Relaxed surfaces of Sr2N (P-3m1)

Miller indices refer to the conventional cell with roughly a = 3.9 Å, c = 7.0 Å. A slab's termination, or an adsorbate's site, needn't be the most stable one. Unless it was free, the lattice is the bulk crystal's, which may come from another functional.

A (0001) slab (2 N and 4 Sr atoms), relaxed in r2SCAN:
6
Lattice="3.8333 0 0 -1.9167 3.3197 0 0 0 25.1629" pbc="T T F"
Sr 1.917 1.107 7.777
N 0 0 9.07
Sr 0 2.213 10.508
Sr 1.917 1.107 14.655
N 0 0 16.093
Sr 0 2.213 17.386

A (01-13) slab (8 N and 16 Sr atoms), relaxed in r2SCAN:
24
Lattice="3.8333 0 0 -1.9167 12.1936 0 0 0 29.7587" pbc="T T F"
Sr 1.917 1.457 7.798
N 1.917 12.092 8.47
Sr 0 10.447 8.662
Sr 0 4.353 9.604
N 1.917 2.715 10.066
Sr 0 0.99 10.7
Sr 1.917 7.131 11.529
N 0 5.427 11.964
Sr 1.917 3.751 12.48
Sr 0 9.828 13.446
N 1.917 8.131 13.911
Sr 0 6.443 14.396
Sr 0 0.343 15.362
N 0 10.848 15.847
Sr 1.917 9.152 16.312
Sr 1.916 3.035 17.279
N 0 1.359 17.795
Sr 0 11.849 18.229
Sr 0 5.796 19.059
N 1.916 4.071 19.693
Sr 0 2.434 20.154
Sr 1.916 8.533 21.097
N 0 6.888 21.289
Sr 1.916 5.329 21.96

A (01-12) slab (6 N and 12 Sr atoms), relaxed in r2SCAN:
18
Lattice="3.8333 0 0 0 9.6738 0 0 0 27.7342" pbc="T T F"
Sr 1.917 1.591 7.753
Sr 1.917 7.938 7.926
N 0 9.582 8.068
Sr 0 4.019 10.102
N 1.917 2.287 10.234
Sr 0 0.503 10.486
Sr 1.917 6.309 12.526
N 0 4.564 12.652
Sr 1.917 2.821 12.79
Sr 0 8.571 14.944
N 1.917 6.828 15.082
Sr 0 5.083 15.209
Sr 1.917 1.216 17.248
N 0 9.105 17.5
Sr 1.917 7.374 17.632
N 1.917 1.81 19.666
Sr 0 3.454 19.808
Sr 0 0.128 19.981

A (01-11) slab (5 N and 10 Sr atoms), relaxed in r2SCAN:
15
Lattice="3.8333 0 0 -1.9167 7.7794 0 0 0 28.2469" pbc="T T F"
Sr 0 6.067 7.729
N 1.917 7.55 8.349
Sr 1.917 1.515 8.518
Sr 1.917 7.424 10.819
N 1.917 1.396 11.138
Sr 0 3.075 11.506
Sr 1.917 1.142 13.729
N 0 2.833 14.123
Sr 1.917 4.524 14.518
Sr 0 2.592 16.741
N 1.917 4.271 17.109
Sr 0 6.022 17.428
Sr 1.917 4.151 19.729
N 0 5.896 19.898
Sr 1.917 7.379 20.518
